Relaxed crystal structures

Lu4Nb2O11 (R32), relaxed in r2SCAN:
{"group": "R32", "cell": {"a": 5.691, "c": 25.807}, "sites": [["Lu", "6c", 0, 0, 0.0627], ["Lu", "6c", 0, 0, 0.3648], ["Nb", "6c", 0, 0, 0.2196], ["O", "6c", 0, 0, 0.1499], ["O", "9d", 0.2872, 0, 0], ["O", "18f", 0.3908, 0.381, 0.085]]}

Lu4Nb2O11 (P2), relaxed in r2SCAN:
{"group": "P2", "cell": {"a": 8.114, "b": 5.354, "c": 5.273, "beta": 110.47}, "sites": [["Nb", "1a", 0, 0.209, 0], ["Nb", "1b", 0, 0.7895, 0.5], ["Lu", "2e", 0.3279, 0.7333, 0.1671], ["Lu", "2e", 0.3308, 0.2859, 0.6296], ["O", "2e", 0.1415, 0.9623, 0.332], ["O", "2e", 0.1858, 0.0732, 0.8739], ["O", "2e", 0.1529, 0.4444, 0.2358], ["O", "2e", 0.1642, 0.5879, 0.7381], ["O", "1c", 0.5, 0.4961, 0], ["O", "1d", 0.5, 0.0193, 0.5], ["O", "1d", 0.5, 0.527, 0.5]]}

Cs3NbO4 (I-42m), relaxed in r2SCAN:
{"group": "I-42m", "cell": {"a": 7.254, "c": 7.895}, "sites": [["Nb", "2a", 0, 0, 0], ["Cs", "2b", 0, 0, 0.5], ["Cs", "4d", 0, 0.5, 0.25], ["O", "8i", 0.1478, 0.1478, 0.1359]]}
